Relaxed point defects in Ta6CN2 (P-31m)

Each is one defect in a periodic cell, named by the atoms that it adds and removes. Nearby atoms may have rearranged, and its site needn't be the most stable one. Unless it was free, the lattice is the bulk crystal's, which may come from another functional.

Cu in place of one Ta atom (C8CuN16Ta47), relaxed in r2SCAN:
72
Lattice="0 0 -9.8737 -5.3183 -9.2116 0 -5.3183 9.2116 0" pbc="T T T"
C -2.662 -4.608 -9.862
C 0 0 -9.853
C -2.662 4.608 -9.862
C -5.363 0 -9.845
Cu -8.825 0 -8.93
Ta -6.193 -7.693 -8.656
Ta -6.195 -4.613 -8.654
Ta -8.861 -3.025 -8.658
Ta -8.861 3.025 -8.658
Ta -6.195 4.613 -8.654
Ta -6.193 7.693 -8.656
Ta -3.543 -3.066 -8.645
Ta -6.249 -1.543 -8.61
Ta -3.564 0 -8.65
Ta -6.249 1.543 -8.61
Ta -3.543 3.066 -8.645
N -5.308 -6.155 -7.41
N -5.309 -3.079 -7.407
N -7.979 -1.576 -7.365
N -2.657 -1.529 -7.412
N -2.657 1.529 -7.412
N -7.979 1.576 -7.365
N -5.309 3.079 -7.407
N -5.308 6.155 -7.41
Ta -7.078 -6.156 -6.164
Ta -4.429 -4.612 -6.162
Ta -9.704 -1.541 -6.151
Ta -4.429 -1.535 -6.162
Ta -7.111 0 -6.208
Ta -1.758 0 -6.166
Ta -9.704 1.541 -6.151
Ta -4.429 1.535 -6.162
Ta -4.429 4.612 -6.162
Ta -7.078 6.156 -6.164
Ta -7.054 -3.096 -6.134
Ta -7.054 3.096 -6.134
C -2.655 -4.591 -4.928
C -10.628 0 -4.931
C -5.332 0 -4.947
C -2.655 4.591 -4.928
Ta -3.546 -6.142 -3.705
Ta -6.202 -4.62 -3.701
Ta -3.554 -3.059 -3.711
Ta -6.215 -1.544 -3.731
Ta -0.884 -1.531 -3.706
Ta -8.853 0 -3.703
Ta -3.546 0 -3.715
Ta -6.215 1.544 -3.731
Ta -0.884 1.531 -3.706
Ta -3.554 3.059 -3.711
Ta -6.202 4.62 -3.701
Ta -3.546 6.142 -3.705
N -5.316 -6.157 -2.457
N -5.323 -3.071 -2.471
N -7.984 -1.545 -2.47
N -2.674 -1.536 -2.472
N -7.984 1.545 -2.47
N -2.674 1.536 -2.472
N -5.323 3.071 -2.471
N -5.316 6.157 -2.457
Ta -7.084 0 -1.272
Ta -4.435 -4.604 -1.218
Ta -7.093 -3.071 -1.225
Ta -1.774 -3.062 -1.223
Ta -9.751 -1.529 -1.195
Ta -4.451 -1.544 -1.21
Ta -1.834 0 -1.237
Ta -9.751 1.529 -1.195
Ta -4.451 1.544 -1.21
Ta -7.093 3.071 -1.225
Ta -1.774 3.062 -1.223
Ta -4.435 4.604 -1.218

Cu in place of one C atom (C7CuN16Ta48), relaxed in r2SCAN:
72
Lattice="0 0 -9.8737 -5.3183 -9.2116 0 -5.3183 9.2116 0" pbc="T T T"
Cu -5.317 -9.21 -9.872
C -7.974 -4.604 -9.872
C -5.315 0.002 -9.872
C -7.974 4.608 -9.873
Ta -6.196 -4.585 -8.654
Ta -3.561 -3.074 -8.653
Ta -6.187 -1.548 -8.654
Ta -6.187 1.551 -8.654
Ta -3.561 3.077 -8.654
Ta -6.196 4.588 -8.653
Ta -6.294 -7.514 -8.577
Ta -8.848 -3.089 -8.633
Ta -8.676 0.002 -8.578
Ta -3.566 0.002 -8.633
Ta -8.848 3.093 -8.633
Ta -6.293 7.518 -8.576
N -5.298 -6.115 -7.377
N -5.315 -3.069 -7.399
N -7.961 -1.56 -7.377
N -2.685 -1.531 -7.377
N -2.685 1.535 -7.377
N -7.961 1.564 -7.378
N -5.315 3.072 -7.399
N -5.298 6.118 -7.377
Ta -4.433 -4.6 -6.158
Ta -7.082 -3.067 -6.158
Ta -4.429 -1.539 -6.158
Ta -4.429 1.543 -6.158
Ta -7.082 3.07 -6.158
Ta -4.433 4.604 -6.158
Ta -7.089 -6.137 -6.146
Ta -9.743 -1.541 -6.147
Ta -7.085 0.002 -6.146
Ta -1.778 0.002 -6.147
Ta -9.743 1.544 -6.147
Ta -7.089 6.14 -6.145
C -7.974 -4.604 -4.936
C -10.633 0.002 -4.936
C -5.315 0.002 -4.936
C -7.974 4.608 -4.935
Ta -6.205 -7.667 -3.724
Ta -6.197 -4.6 -3.713
Ta -8.859 -3.071 -3.726
Ta -3.547 -3.066 -3.713
Ta -6.2 -1.539 -3.714
Ta -8.852 0.002 -3.724
Ta -3.545 0.002 -3.726
Ta -6.2 1.543 -3.713
Ta -8.859 3.075 -3.725
Ta -3.548 3.07 -3.713
Ta -6.197 4.604 -3.713
Ta -6.205 7.671 -3.724
N -5.331 -6.115 -2.493
N -5.315 -3.069 -2.472
N -2.668 -1.56 -2.494
N -7.944 -1.531 -2.494
N -7.944 1.535 -2.494
N -2.669 1.564 -2.494
N -5.315 3.073 -2.473
N -5.331 6.119 -2.494
Ta -9.653 -1.692 -1.293
Ta -1.955 0.003 -1.295
Ta -9.654 1.697 -1.293
Ta -7.099 -6.119 -1.239
Ta -4.433 -4.584 -1.218
Ta -7.068 -3.074 -1.218
Ta -4.443 -1.547 -1.218
Ta -7.064 0.002 -1.239
Ta -4.443 1.551 -1.218
Ta -7.068 3.078 -1.218
Ta -4.433 4.589 -1.218
Ta -7.099 6.123 -1.238

Cu in place of one N atom (C8CuN15Ta48), relaxed in r2SCAN:
72
Lattice="0 0 -9.8737 -5.3183 -9.2116 0 -5.3183 9.2116 0" pbc="T T T"
Ta -6.165 -4.403 -8.782
Ta -1.082 1.468 -8.782
Ta -8.708 2.934 -8.782
Ta -3.527 -3.074 -8.657
Ta -0.895 -1.551 -8.654
Ta -8.877 -0.014 -8.657
Ta -3.552 3.089 -8.657
Ta -6.187 4.606 -8.654
Ta -3.555 6.157 -8.654
Ta -6.211 -1.493 -8.63
Ta -3.579 -0.027 -8.63
Ta -6.165 1.52 -8.63
Cu -5.318 -6.141 -7.405
N -5.318 -3.015 -7.405
N -7.986 -1.54 -7.405
N -2.65 -1.54 -7.405
N -7.93 1.508 -7.405
N -2.707 1.508 -7.405
N -5.318 3.081 -7.405
N -5.318 6.141 -7.405
Ta -7.11 -3.074 -6.154
Ta -1.764 -3.055 -6.157
Ta -4.426 -1.493 -6.18
Ta -7.058 -0.027 -6.18
Ta -1.76 -0.014 -6.154
Ta -4.471 1.52 -6.18
Ta -7.085 3.089 -6.154
Ta -4.45 4.606 -6.157
Ta -4.423 7.661 -6.157
Ta -4.472 -4.403 -6.029
Ta -9.554 1.468 -6.029
Ta -1.929 2.934 -6.029
C -5.318 0 -4.916
C -7.962 4.616 -4.917
C -2.676 4.614 -4.917
C -5.317 9.193 -4.917
Ta -6.197 -7.682 -3.696
Ta -3.544 -6.132 -3.696
Ta -6.213 -4.61 -3.696
Ta -3.543 -3.064 -3.684
Ta -6.21 -1.55 -3.729
Ta -8.859 -0.006 -3.684
Ta -3.53 0.002 -3.729
Ta -6.214 1.547 -3.729
Ta -3.553 3.069 -3.684
Ta -6.195 4.611 -3.709
Ta -3.555 6.147 -3.709
Ta -6.205 7.665 -3.709
N -5.318 -6.141 -2.468
N -5.318 -3.067 -2.468
N -7.972 -1.532 -2.468
N -2.665 -1.532 -2.468
N -7.974 1.533 -2.468
N -2.663 1.533 -2.468
N -5.318 3.064 -2.468
N -5.318 6.141 -2.468
Ta -7.094 -3.064 -1.253
Ta -1.778 -0.006 -1.253
Ta -7.084 3.069 -1.253
Ta -4.44 -7.682 -1.241
Ta -7.092 -6.132 -1.241
Ta -4.423 -4.61 -1.241
Ta -4.426 -1.55 -1.208
Ta -7.107 0.002 -1.208
Ta -4.422 1.547 -1.208
Ta -4.442 4.611 -1.228
Ta -7.082 6.147 -1.228
Ta -4.431 7.665 -1.228
C -5.318 0 -0.021
C -7.961 4.614 -0.02
C -2.674 4.616 -0.02
C -5.32 9.193 -0.02
